Relaxed point defects in HgZnMg34Se36 (P-3m1)

Each is one defect in a periodic cell, named by the atoms that it adds and removes. Nearby atoms may have rearranged, and its site needn't be the most stable one. Unless it was free, the lattice is the bulk crystal's, which may come from another functional.

One interstitial Zn atom (HgMg34Se36Zn2, charge +2), loosely relaxed in r2SCAN+rVV10:
73
Lattice="-5.7581 -9.9733 0 -11.5162 0 0 0 0 -12.8" pbc="T T T"
Hg -5.754 -9.929 -12.798
Se -5.763 -1.123 -11.258
Se -13.433 -7.761 -11.23
Se -9.615 -7.755 -11.223
Se -11.524 -4.396 -11.183
Se -7.664 -4.433 -11.202
Se -3.861 -4.434 -11.209
Se -9.532 -1.143 -11.162
Se -5.77 -7.683 -11.123
Se -1.997 -1.133 -11.144
Mg -11.521 -6.651 -9.65
Mg -5.759 -3.293 -9.655
Mg -11.522 -0.035 -9.667
Mg -7.584 -0.04 -9.675
Mg -3.937 -0.038 -9.669
Mg -15.28 -6.623 -9.647
Mg -7.761 -6.618 -9.64
Mg -9.547 -3.338 -9.63
Mg -1.978 -3.331 -9.63
Se -11.513 -8.858 -8.028
Se -15.253 -8.844 -8.047
Se -7.77 -8.831 -8.033
Se -13.406 -5.51 -8.036
Se -9.63 -5.51 -8.032
Se -11.512 -2.196 -8.025
Se -7.649 -2.227 -8.004
Se -3.864 -2.228 -8
Se -5.751 -5.62 -7.919
Zn -5.748 -8.074 -7.116
Mg -11.521 -6.636 -6.407
Mg -9.559 -3.345 -6.416
Mg -5.763 -3.304 -6.376
Mg -1.964 -3.347 -6.414
Mg -7.633 -0.004 -6.398
Mg -3.891 0 -6.395
Mg -15.112 -6.48 -6.338
Mg -7.922 -6.491 -6.331
Zn -11.535 -0.762 -6.095
Se -5.771 -7.755 -4.753
Se -13.414 -7.746 -4.811
Se -9.632 -7.741 -4.803
Se -11.522 -4.403 -4.841
Se -7.683 -4.402 -4.783
Se -3.846 -4.401 -4.781
Se -9.554 -1.125 -4.802
Se -5.763 -1.099 -4.788
Se -1.986 -1.123 -4.791
Mg -13.369 -9.933 -3.173
Mg -9.663 -9.93 -3.167
Mg -15.311 -6.594 -3.186
Mg -11.523 -6.607 -3.192
Mg -7.722 -6.586 -3.181
Mg -13.433 -3.346 -3.185
Mg -9.596 -3.345 -3.19
Mg -5.759 -3.299 -3.165
Mg -5.752 -9.951 -3.132
Se -15.284 -8.809 -1.678
Se -7.738 -8.803 -1.662
Se -11.506 -2.251 -1.653
Se -11.511 -8.829 -1.595
Se -13.43 -5.518 -1.592
Se -9.604 -5.522 -1.595
Se -5.751 -5.541 -1.615
Se -7.682 -2.194 -1.616
Se -3.823 -2.194 -1.611
Mg -13.439 -9.96 -0.031
Mg -9.593 -9.959 -0.023
Mg -11.521 -6.618 -0.002
Mg -7.679 -6.637 -0.006
Mg -3.839 -6.641 -0.011
Mg -9.595 -3.316 -0.007
Mg -5.759 -3.334 -0.035
Mg -1.92 -3.309 -0.003

Se in place of one Mg atom (HgMg33Se37Zn, charge +2), relaxed in r2SCAN+rVV10:
72
Lattice="-5.7581 -9.9733 0 -11.5162 0 0 0 0 -12.8" pbc="T T T"
Se -13.43 -7.756 -11.216
Se -9.592 -7.766 -11.198
Se -11.52 -4.433 -11.204
Se -7.674 -4.429 -11.214
Se -3.843 -4.429 -11.222
Se -5.76 -1.115 -11.22
Se -5.765 -7.718 -11.102
Se -9.568 -1.133 -11.106
Se -1.959 -1.13 -11.081
Mg -13.376 -9.966 -9.6
Mg -15.315 -6.604 -9.6
Mg -11.512 -6.649 -9.621
Mg -7.712 -6.595 -9.591
Mg -13.459 -3.381 -9.588
Mg -9.569 -3.385 -9.594
Mg -5.758 -3.326 -9.597
Se -11.51 -0.007 -9.565
Mg -3.899 -0.001 -9.584
Se -15.383 -8.883 -8.04
Se -11.513 -8.858 -7.995
Se -7.622 -8.889 -8.012
Se -13.426 -5.546 -7.993
Se -9.596 -5.544 -7.995
Se -5.75 -5.533 -7.999
Se -11.509 -2.176 -8.019
Se -7.667 -2.22 -7.998
Se -3.849 -2.227 -7.985
Mg -11.512 -6.649 -6.403
Mg -7.649 -6.579 -6.377
Mg -3.869 -6.588 -6.377
Mg -9.526 -3.331 -6.38
Mg -5.763 -3.328 -6.394
Mg -1.991 -3.332 -6.372
Mg -7.644 -0.061 -6.381
Mg -3.885 -0.06 -6.373
Zn -0.041 -0.005 -6.212
Se -13.453 -7.772 -4.869
Se -9.576 -7.773 -4.865
Se -11.519 -4.41 -4.871
Se -5.769 -7.766 -4.831
Se -7.661 -4.421 -4.77
Se -3.862 -4.419 -4.766
Se -9.618 -1.106 -4.842
Se -5.761 -1.135 -4.769
Se -1.932 -1.111 -4.814
Mg -11.511 -6.65 -3.248
Mg -15.344 -6.639 -3.222
Mg -7.681 -6.627 -3.218
Mg -13.439 -3.338 -3.212
Mg -9.584 -3.336 -3.224
Mg -5.761 -3.324 -3.158
Mg -11.514 -0.001 -3.191
Mg -7.664 0 -3.225
Mg -3.855 -0.001 -3.21
Se -15.277 -8.825 -1.664
Se -11.511 -8.841 -1.642
Se -7.742 -8.809 -1.647
Se -13.409 -5.552 -1.644
Se -9.611 -5.55 -1.648
Se -5.748 -5.574 -1.564
Se -11.497 -2.303 -1.65
Se -7.704 -2.195 -1.566
Se -3.803 -2.199 -1.563
Hg -5.764 -9.972 -0.107
Mg -13.379 -9.919 -0.042
Mg -9.643 -9.921 -0.031
Mg -15.279 -6.633 -0.04
Mg -11.508 -6.648 -0.023
Mg -7.746 -6.624 -0.032
Mg -13.413 -3.393 -0.033
Mg -9.61 -3.401 -0.036
Mg -5.759 -3.325 -0.01

Se in place of one Mg atom (HgMg33Se37Zn, charge -2), loosely relaxed in r2SCAN+rVV10:
72
Lattice="-5.7581 -9.9733 0 -11.5162 0 0 0 0 -12.8" pbc="T T T"
Se -9.584 -7.771 -11.271
Se -13.42 -7.748 -11.314
Se -11.525 -4.473 -11.316
Se -7.67 -4.45 -11.271
Se -3.853 -4.421 -11.313
Se -9.314 -1.306 -11.286
Se -5.739 -1.106 -11.276
Se -5.782 -7.467 -11.242
Se -2.115 -1.226 -11.247
Hg -17.212 -9.957 -10.701
Mg -13.376 -9.963 -9.67
Mg -11.515 -6.657 -9.681
Mg -3.862 -6.514 -9.699
Mg -9.597 -3.393 -9.668
Mg -2.037 -3.36 -9.708
Mg -5.794 -3.306 -9.653
Mg -7.695 -6.634 -9.628
Mg -3.843 -0.014 -9.638
Se -11.503 -8.869 -8.079
Se -14.954 -8.442 -8.067
Se -13.444 -5.529 -8.072
Se -9.591 -5.546 -8.07
Se -11.687 -2.748 -8.072
Se -10.665 -0.465 -8.092
Se -7.913 -8.74 -7.985
Se -5.772 -5.492 -8.016
Se -7.669 -2.211 -8.019
Se -3.892 -2.237 -8.024
Mg -9.676 -9.943 -6.453
Mg -11.529 -6.646 -6.469
Mg -13.487 -9.96 -6.424
Mg -7.746 -6.604 -6.449
Mg -3.866 -6.551 -6.4
Mg -2.015 -3.353 -6.409
Mg -9.642 -3.28 -6.429
Mg -5.801 -3.303 -6.449
Zn -6.302 -9.674 -6.343
Se -5.779 -7.747 -4.876
Se -1.951 -1.11 -4.879
Se -13.41 -7.725 -4.831
Se -9.645 -7.732 -4.845
Se -11.537 -4.473 -4.837
Se -7.706 -4.43 -4.849
Se -3.852 -4.426 -4.812
Se -9.586 -1.119 -4.769
Se -5.778 -1.092 -4.847
Mg -7.706 -6.682 -3.253
Mg -5.775 -3.318 -3.253
Mg -13.464 -9.961 -3.244
Mg -9.581 -9.929 -3.25
Mg -15.298 -6.699 -3.219
Mg -11.521 -6.649 -3.243
Mg -13.361 -3.348 -3.222
Mg -9.62 -3.31 -3.25
Mg -11.459 -0.023 -3.044
Se -11.492 -8.871 -1.651
Se -7.693 -8.852 -1.709
Se -15.301 -8.843 -1.666
Se -9.587 -5.558 -1.659
Se -5.744 -5.543 -1.698
Se -11.503 -2.269 -1.679
Se -7.632 -2.238 -1.672
Se -3.829 -2.221 -1.698
Se -13.43 -5.54 -1.648
Mg -13.429 -9.963 -0.096
Mg -9.539 -9.965 -0.097
Mg -15.351 -6.694 -0.098
Mg -11.507 -6.665 -0.065
Mg -7.679 -6.694 -0.106
Mg -9.614 -3.351 -0.106
Mg -13.386 -3.294 -0.101
Mg -5.768 -3.319 -0.076

Se in place of one Mg atom (HgMg33Se37Zn, charge +1, atomic moments summing to 0.7 μB), relaxed in r2SCAN+rVV10:
72
Lattice="-5.7581 -9.9733 0 -11.5162 0 0 0 0 -12.8" pbc="T T T"
Se -5.766 -7.508 -11.319
Se -9.583 -7.76 -11.205
Se -13.441 -7.748 -11.229
Se -11.52 -4.433 -11.178
Se -7.695 -4.376 -11.205
Se -3.823 -4.382 -11.214
Se -5.76 -1.094 -11.225
Se -9.578 -1.127 -11.094
Se -1.944 -1.129 -11.06
Se -17.265 -9.962 -9.559
Mg -13.387 -9.965 -9.606
Mg -11.514 -6.674 -9.615
Mg -7.679 -6.606 -9.635
Mg -3.828 -6.608 -9.647
Mg -5.756 -3.301 -9.604
Mg -3.88 -0.006 -9.584
Mg -13.426 -3.366 -9.539
Mg -9.608 -3.366 -9.545
Se -15.378 -8.88 -8.079
Se -11.509 -8.882 -7.993
Se -7.61 -8.905 -8.024
Se -13.444 -5.589 -8.002
Se -9.578 -5.591 -8.004
Se -5.752 -5.533 -8.023
Se -7.674 -2.226 -7.99
Se -3.843 -2.236 -7.975
Se -11.514 -2.356 -7.815
Mg -11.511 -6.665 -6.403
Mg -7.636 -6.62 -6.404
Mg -3.88 -6.631 -6.41
Mg -9.566 -3.392 -6.355
Mg -5.763 -3.334 -6.405
Mg -7.673 -0.068 -6.39
Mg -3.862 -0.079 -6.373
Mg -13.468 -3.394 -6.349
Zn -11.557 -0.155 -6.263
Se -13.453 -7.782 -4.872
Se -9.577 -7.789 -4.863
Se -5.766 -7.809 -4.868
Se -11.521 -4.48 -4.777
Se -7.67 -4.431 -4.795
Se -3.855 -4.438 -4.793
Se -9.611 -1.129 -4.816
Se -5.768 -1.136 -4.775
Se -1.934 -1.137 -4.784
Mg -13.428 -9.969 -3.226
Mg -5.756 -9.966 -3.18
Mg -11.514 -6.667 -3.226
Mg -7.672 -6.63 -3.245
Mg -3.834 -6.637 -3.249
Mg -13.435 -3.342 -3.186
Mg -9.596 -3.338 -3.197
Mg -5.759 -3.31 -3.183
Mg -3.85 -0.004 -3.209
Se -15.274 -8.803 -1.693
Se -7.747 -8.793 -1.671
Se -5.749 -5.506 -1.653
Se -11.506 -8.841 -1.634
Se -13.418 -5.536 -1.619
Se -9.604 -5.541 -1.623
Se -11.502 -2.255 -1.612
Se -7.702 -2.183 -1.573
Se -3.807 -2.19 -1.565
Mg -7.712 -6.563 -0.059
Mg -3.801 -6.57 -0.064
Mg -13.408 -9.91 -0.041
Mg -9.612 -9.919 -0.022
Hg -5.756 -9.854 -0.029
Mg -11.51 -6.642 -0.01
Mg -9.622 -3.357 -0.007
Mg -13.405 -3.35 0
Mg -5.759 -3.311 -0.012

Se in place of one Mg atom (HgMg33Se37Zn, charge -1, atomic moments summing to 0.6 μB), loosely relaxed in r2SCAN+rVV10:
72
Lattice="-5.7581 -9.9733 0 -11.5162 0 0 0 0 -12.8" pbc="T T T"
Hg -17.205 -9.943 -11.274
Se -9.612 -7.758 -11.295
Se -13.44 -7.738 -11.307
Se -5.799 -7.439 -11.259
Se -11.545 -4.467 -11.31
Se -7.685 -4.431 -11.267
Se -3.86 -4.41 -11.303
Se -2.136 -1.227 -11.266
Se -5.758 -1.098 -11.273
Se -9.318 -1.31 -11.245
Mg -9.601 -9.957 -9.662
Mg -13.37 -9.929 -9.666
Mg -11.523 -6.658 -9.691
Mg -7.725 -6.645 -9.651
Mg -3.848 -6.523 -9.696
Mg -9.622 -3.423 -9.666
Mg -2.022 -3.366 -9.705
Mg -5.81 -3.292 -9.653
Se -11.483 -8.858 -8.068
Se -7.853 -8.768 -8.073
Se -15.017 -8.503 -8.063
Se -9.594 -5.57 -8.061
Se -13.432 -5.536 -8.069
Se -11.663 -2.677 -8.064
Se -11.077 -0.248 -8.144
Se -5.773 -5.487 -8.028
Se -7.74 -2.177 -8.017
Se -3.893 -2.228 -8.037
Mg -9.585 -9.964 -6.466
Mg -11.519 -6.656 -6.462
Mg -7.685 -6.667 -6.46
Mg -5.811 -3.292 -6.457
Mg -13.4 -9.937 -6.432
Mg -3.86 -6.545 -6.413
Mg -9.616 -3.373 -6.427
Mg -2.02 -3.357 -6.416
Zn -11.485 -0.02 -5.792
Se -9.619 -7.754 -4.863
Se -7.697 -4.448 -4.854
Se -5.755 -1.086 -4.853
Se -1.934 -1.126 -4.852
Se -13.411 -7.726 -4.838
Se -5.76 -7.74 -4.848
Se -11.541 -4.479 -4.841
Se -3.858 -4.422 -4.825
Se -9.544 -1.149 -4.793
Mg -11.518 -6.656 -3.253
Mg -5.784 -3.308 -3.258
Mg -13.423 -9.921 -3.231
Mg -9.58 -9.928 -3.247
Mg -15.322 -6.68 -3.228
Mg -7.715 -6.68 -3.25
Mg -9.638 -3.367 -3.237
Mg -13.388 -3.335 -3.23
Mg -11.49 -0.007 -2.809
Se -11.501 -8.867 -1.658
Se -7.726 -8.828 -1.674
Se -9.599 -5.553 -1.664
Se -13.439 -5.533 -1.659
Se -5.761 -5.521 -1.701
Se -11.504 -2.293 -1.661
Se -7.665 -2.22 -1.683
Se -3.851 -2.216 -1.701
Se -15.288 -8.83 -1.649
Mg -13.425 -9.964 -0.087
Mg -9.578 -9.97 -0.096
Mg -11.527 -6.657 -0.07
Mg -7.7 -6.652 -0.105
Mg -3.848 -6.645 -0.103
Mg -9.614 -3.357 -0.095
Mg -5.779 -3.309 -0.087
Mg -1.913 -3.303 -0.105

Mg in place of one Se atom (HgMg35Se35Zn, charge +2), loosely relaxed in r2SCAN+rVV10:
72
Lattice="-5.7581 -9.9733 0 -11.5162 0 0 0 0 -12.8" pbc="T T T"
Hg -10.324 -0.73 -11.982
Se -7.754 -4.461 -11.261
Se -5.764 -1.012 -11.259
Se -9.589 -7.759 -11.2
Se -13.451 -7.718 -11.239
Se -11.541 -4.413 -11.226
Se -3.886 -4.4 -11.227
Mg -8.023 -2.011 -11.177
Se -1.905 -1.106 -11.162
Se -5.76 -7.738 -11.145
Mg -9.545 -9.94 -9.559
Mg -7.668 -6.685 -9.565
Mg -11.506 -6.644 -9.602
Mg -3.919 -6.595 -9.602
Mg -5.678 -3.366 -9.562
Mg -2.002 -3.262 -9.597
Mg -5.918 -9.849 -9.472
Mg -13.334 -9.566 -9.45
Mg -9.89 -3.59 -9.421
Se -7.85 -2.104 -8.447
Se -13.456 -5.513 -8.055
Se -15.394 -8.836 -8.045
Se -5.806 -5.487 -7.978
Se -11.558 -2.161 -7.994
Se -3.905 -2.185 -7.981
Se -11.477 -8.818 -7.946
Se -7.696 -8.847 -7.903
Se -9.61 -5.59 -7.941
Mg -13.505 -9.923 -6.395
Mg -11.568 -6.621 -6.389
Mg -7.678 -6.637 -6.351
Mg -3.863 -6.631 -6.414
Mg -9.675 -3.309 -6.376
Mg -5.724 -3.348 -6.35
Mg -1.962 -3.323 -6.406
Mg -3.855 -0.005 -6.35
Zn -5.863 -9.964 -6.216
Se -9.627 -1.101 -4.854
Se -5.762 -7.777 -4.831
Se -13.471 -7.731 -4.835
Se -9.627 -7.748 -4.846
Se -11.564 -4.428 -4.828
Se -7.704 -4.368 -4.827
Se -3.853 -4.439 -4.8
Se -5.84 -1.126 -4.833
Se -1.933 -1.121 -4.812
Mg -11.555 -6.632 -3.255
Mg -13.467 -9.93 -3.25
Mg -9.54 -9.919 -3.237
Mg -7.692 -6.732 -3.242
Mg -15.339 -6.646 -3.207
Mg -13.446 -3.354 -3.205
Mg -9.649 -3.334 -3.247
Mg -5.775 -3.318 -3.216
Mg -11.507 -0.012 -3.041
Se -7.666 -8.869 -1.677
Se -11.439 -8.828 -1.703
Se -9.591 -5.636 -1.706
Se -15.318 -8.852 -1.614
Se -5.771 -5.551 -1.643
Se -13.438 -5.533 -1.576
Se -11.503 -2.268 -1.626
Se -3.847 -2.194 -1.643
Se -7.734 -2.175 -1.409
Mg -13.273 -9.65 -0.214
Mg -9.774 -3.639 -0.22
Mg -9.435 -9.937 -0.076
Mg -7.617 -6.803 -0.071
Mg -11.478 -6.668 -0.064
Mg -5.662 -3.383 -0.101
Mg -3.914 -6.654 -0.028
Mg -1.952 -3.259 -0.035

Mg in place of one Se atom (HgMg35Se35Zn, charge +4), loosely relaxed in r2SCAN+rVV10:
72
Lattice="-5.7581 -9.9733 0 -11.5162 0 0 0 0 -12.8" pbc="T T T"
Se -7.722 -4.368 -11.285
Se -3.893 -4.411 -11.257
Se -5.836 -1.118 -11.293
Se -13.513 -7.748 -11.208
Se -11.576 -4.398 -11.216
Se -9.545 -1.158 -11.173
Se -9.619 -7.761 -11.104
Se -5.864 -7.677 -11.118
Se -2.034 -1.077 -11.068
Mg -11.454 -0.048 -9.871
Mg -13.392 -9.936 -9.703
Mg -11.605 -6.61 -9.651
Mg -3.868 -6.543 -9.686
Mg -7.743 -6.395 -9.743
Mg -9.642 -3.408 -9.691
Mg -2.028 -3.376 -9.677
Mg -5.742 -3.341 -9.722
Mg -4.097 -0.096 -9.733
Se -11.534 -8.853 -8.025
Se -15.618 -8.797 -8.009
Se -9.619 -5.569 -8.025
Se -13.496 -5.517 -8.016
Se -5.836 -5.548 -8.011
Se -7.637 -2.257 -8.03
Se -3.868 -2.16 -8.005
Se -11.612 -2.113 -8.007
Zn -9.551 -1.098 -7.361
Mg -11.593 -6.611 -6.398
Mg -3.888 -6.569 -6.362
Mg -5.762 -3.323 -6.356
Mg -1.996 -3.328 -6.366
Mg -7.72 -6.4 -6.282
Mg -9.663 -3.624 -6.283
Mg -4.061 -0.104 -6.287
Mg -13.18 -9.797 -6.246
Mg -5.883 -9.877 -6.144
Se -9.618 -7.758 -4.944
Se -9.619 -1.095 -4.883
Se -2.002 -1.042 -4.861
Se -13.491 -7.702 -4.81
Se -5.866 -7.697 -4.839
Se -11.594 -4.419 -4.8
Se -3.9 -4.397 -4.798
Se -7.712 -4.362 -4.744
Se -5.813 -1.122 -4.722
Mg -13.44 -9.922 -3.159
Mg -9.66 -9.925 -3.175
Mg -11.567 -6.623 -3.189
Mg -7.754 -6.596 -3.183
Mg -3.879 -6.572 -3.187
Mg -9.635 -3.344 -3.168
Mg -1.998 -3.324 -3.184
Mg -5.87 -9.891 -3.108
Mg -5.776 -3.317 -3.139
Se -15.359 -8.804 -1.701
Se -11.559 -2.231 -1.686
Se -11.546 -8.814 -1.601
Se -7.812 -8.777 -1.641
Se -13.487 -5.512 -1.604
Se -9.658 -5.539 -1.609
Se -5.798 -5.529 -1.611
Se -7.739 -2.176 -1.643
Se -3.852 -2.177 -1.606
Mg -13.491 -9.94 -0.061
Hg -5.815 -9.936 -0.052
Mg -9.651 -3.306 -0.06
Mg -5.8 -3.305 -0.08
Mg -9.642 -9.936 -0.025
Mg -11.576 -6.622 -0.01
Mg -7.741 -6.617 -0.032
Mg -3.885 -6.629 -0.044
Mg -1.959 -3.3 -0.037

Mg in place of one Se atom (HgMg35Se35Zn, charge -2, atomic moments summing to 0.8 μB), loosely relaxed in r2SCAN+rVV10:
72
Lattice="-5.7581 -9.9733 0 -11.5162 0 0 0 0 -12.8" pbc="T T T"
Se -13.469 -7.707 -11.262
Se -7.532 -4.531 -11.303
Se -3.803 -4.461 -11.281
Se -11.592 -4.43 -11.253
Se -5.62 -1.201 -11.331
Hg -9.958 -0.886 -11.27
Se -9.629 -7.752 -11.234
Se -2.006 -1.106 -11.156
Se -5.805 -7.675 -11.146
Mg -7.849 -2.127 -10.806
Mg -11.554 -6.628 -9.669
Mg -5.888 -9.87 -9.578
Mg -7.686 -6.624 -9.638
Mg -3.935 -6.624 -9.633
Mg -5.538 -3.472 -9.6
Mg -1.992 -3.254 -9.64
Mg -3.87 -0.008 -9.641
Mg -13.803 -9.613 -9.523
Mg -10.061 -3.238 -9.536
Se -11.591 -8.847 -8.087
Se -13.481 -5.509 -8.064
Se -9.649 -5.492 -8.078
Se -7.753 -8.818 -7.998
Se -5.778 -5.513 -7.964
Se -7.67 -2.226 -8.044
Se -3.879 -2.215 -7.98
Se -15.472 -8.739 -7.808
Se -11.656 -2.158 -7.843
Mg -11.552 -6.628 -6.471
Mg -13.476 -9.966 -6.424
Mg -9.633 -9.949 -6.425
Mg -7.72 -6.636 -6.417
Mg -3.857 -6.589 -6.371
Mg -9.626 -3.303 -6.426
Mg -5.812 -3.296 -6.425
Mg -1.974 -3.322 -6.391
Zn -5.788 -9.956 -6.225
Se -9.656 -7.73 -4.868
Se -11.539 -4.461 -4.859
Se -7.714 -4.444 -4.854
Se -5.771 -1.073 -4.859
Se -5.818 -7.765 -4.815
Se -13.41 -7.728 -4.849
Se -3.851 -4.425 -4.818
Se -9.617 -1.108 -4.845
Se -1.948 -1.066 -4.831
Mg -5.747 -3.326 -3.273
Mg -13.442 -9.942 -3.231
Mg -9.595 -9.915 -3.223
Mg -15.308 -6.684 -3.215
Mg -7.736 -6.672 -3.218
Mg -11.533 -6.628 -3.213
Mg -13.387 -3.341 -3.224
Mg -9.629 -3.335 -3.229
Mg -5.77 -9.956 -2.986
Se -7.589 -2.258 -1.777
Se -15.309 -8.826 -1.72
Se -7.734 -8.825 -1.672
Se -5.729 -5.572 -1.692
Se -11.531 -2.267 -1.736
Se -3.796 -2.221 -1.693
Se -11.515 -8.864 -1.605
Se -13.438 -5.53 -1.618
Se -9.595 -5.524 -1.603
Mg -11.513 -6.642 -0.053
Mg -5.65 -3.397 -0.134
Mg -9.652 -3.169 -0.084
Mg -7.8 -0.022 -0.092
Mg -3.715 -0.006 -0.062
Mg -3.921 -6.755 -0.034
Mg -7.61 -6.746 -0.047
Mg -1.871 -3.198 -0.045

Mg in place of one Se atom (HgMg35Se35Zn, charge -1, atomic moments summing to 1.2 μB), loosely relaxed in r2SCAN+rVV10:
72
Lattice="-5.7581 -9.9733 0 -11.5162 0 0 0 0 -12.8" pbc="T T T"
Hg -10.029 -0.849 -11.481
Se -13.45 -7.676 -11.262
Se -7.589 -4.512 -11.295
Se -11.598 -4.447 -11.257
Se -3.835 -4.443 -11.268
Se -5.645 -1.162 -11.304
Se -9.611 -7.753 -11.227
Se -5.791 -7.691 -11.146
Se -1.999 -1.116 -11.145
Mg -7.907 -2.086 -10.824
Mg -11.531 -6.632 -9.656
Mg -5.924 -9.873 -9.569
Mg -7.675 -6.636 -9.62
Mg -3.93 -6.619 -9.63
Mg -5.573 -3.441 -9.575
Mg -2.005 -3.261 -9.626
Mg -3.847 0 -9.616
Mg -13.618 -9.587 -9.535
Mg -10.027 -3.337 -9.53
Se -11.554 -8.839 -8.061
Se -13.475 -5.511 -8.063
Se -9.64 -5.509 -8.054
Se -7.681 -2.209 -8.079
Se -7.742 -8.822 -7.971
Se -5.779 -5.511 -7.968
Se -3.885 -2.209 -7.969
Se -15.453 -8.803 -7.918
Se -11.618 -2.141 -7.901
Mg -11.554 -6.626 -6.456
Mg -13.477 -9.967 -6.425
Mg -9.628 -9.955 -6.402
Mg -7.71 -6.63 -6.405
Mg -3.864 -6.619 -6.398
Mg -9.622 -3.296 -6.419
Mg -5.811 -3.301 -6.405
Mg -1.97 -3.317 -6.397
Zn -5.814 -9.944 -6.217
Se -13.432 -7.73 -4.868
Se -9.643 -7.729 -4.863
Se -11.544 -4.454 -4.866
Se -5.805 -7.767 -4.829
Se -7.717 -4.428 -4.831
Se -3.86 -4.427 -4.817
Se -9.624 -1.098 -4.848
Se -5.788 -1.086 -4.833
Se -1.948 -1.075 -4.825
Mg -13.452 -9.936 -3.231
Mg -9.585 -9.917 -3.223
Mg -15.315 -6.672 -3.225
Mg -7.722 -6.685 -3.221
Mg -11.545 -6.631 -3.232
Mg -13.402 -3.342 -3.223
Mg -9.639 -3.329 -3.228
Mg -5.78 -3.315 -3.241
Mg -11.511 0 -2.977
Se -15.302 -8.818 -1.708
Se -7.712 -8.84 -1.677
Se -5.739 -5.566 -1.676
Se -11.527 -2.281 -1.707
Se -7.644 -2.225 -1.669
Se -3.818 -2.214 -1.674
Se -11.498 -8.854 -1.623
Se -9.601 -5.553 -1.628
Se -13.442 -5.531 -1.62
Mg -9.46 -9.969 -0.062
Mg -13.454 -9.858 -0.096
Mg -7.606 -6.764 -0.055
Mg -11.502 -6.651 -0.063
Mg -9.703 -3.356 -0.094
Mg -5.673 -3.387 -0.117
Mg -3.917 -6.728 -0.044
Mg -1.897 -3.217 -0.049

Mg in place of one Se atom (HgMg35Se35Zn, charge -3, atomic moments summing to 0.4 μB), loosely relaxed in r2SCAN+rVV10:
72
Lattice="-5.7581 -9.9733 0 -11.5162 0 0 0 0 -12.8" pbc="T T T"
Mg -9.651 -3.18 -12.787
Se -7.49 -4.58 -11.342
Se -11.665 -4.497 -11.303
Se -3.791 -4.47 -11.286
Se -5.647 -1.21 -11.291
Hg -9.889 -0.891 -11.279
Se -9.634 -7.747 -11.241
Se -5.8 -7.684 -11.15
Se -13.459 -7.641 -11.248
Se -2.004 -1.113 -11.162
Mg -7.882 -2.202 -10.675
Mg -11.555 -6.624 -9.67
Mg -7.681 -6.627 -9.654
Mg -5.856 -9.878 -9.618
Mg -13.85 -9.581 -9.592
Mg -3.933 -6.624 -9.637
Mg -5.513 -3.474 -9.597
Mg -2.014 -3.262 -9.644
Mg -10.201 -3.165 -9.636
Mg -3.868 -0.004 -9.647
Se -11.58 -8.849 -8.096
Se -9.64 -5.476 -8.104
Se -7.754 -8.82 -8.013
Se -13.484 -5.497 -8.049
Se -5.771 -5.514 -7.963
Se -7.612 -2.229 -7.962
Se -3.862 -2.203 -7.971
Se -15.462 -8.734 -7.799
Se -11.684 -2.132 -7.805
Mg -11.534 -6.624 -6.491
Mg -9.601 -3.285 -6.467
Mg -13.453 -9.972 -6.441
Mg -9.62 -9.932 -6.424
Mg -7.72 -6.642 -6.433
Mg -3.851 -6.585 -6.376
Mg -5.793 -3.293 -6.405
Mg -1.967 -3.318 -6.375
Zn -5.794 -9.953 -6.227
Se -13.393 -7.725 -4.867
Se -9.654 -7.717 -4.872
Se -11.516 -4.464 -4.864
Se -7.716 -4.465 -4.85
Se -5.81 -7.757 -4.829
Se -3.846 -4.414 -4.817
Se -9.616 -1.1 -4.843
Se -5.741 -1.057 -4.835
Se -1.96 -1.067 -4.801
Mg -5.756 -3.327 -3.269
Mg -13.438 -9.943 -3.231
Mg -9.6 -9.906 -3.215
Mg -15.304 -6.667 -3.235
Mg -7.726 -6.681 -3.22
Mg -11.53 -6.628 -3.212
Mg -13.366 -3.334 -3.217
Mg -9.619 -3.333 -3.215
Mg -5.771 -9.961 -2.977
Se -15.314 -8.796 -1.77
Se -7.595 -2.259 -1.782
Se -7.731 -8.84 -1.668
Se -5.727 -5.574 -1.707
Se -11.518 -2.262 -1.714
Se -3.803 -2.218 -1.684
Se -11.528 -8.88 -1.594
Se -13.45 -5.531 -1.636
Se -9.583 -5.53 -1.604
Mg -11.522 -6.66 -0.07
Mg -5.669 -3.392 -0.118
Mg -1.875 -3.201 -0.052
Mg -7.89 -0.032 -0.06
Mg -7.596 -6.767 -0.049
Mg -3.931 -6.778 -0.036
Mg -3.732 -0.012 -0.046
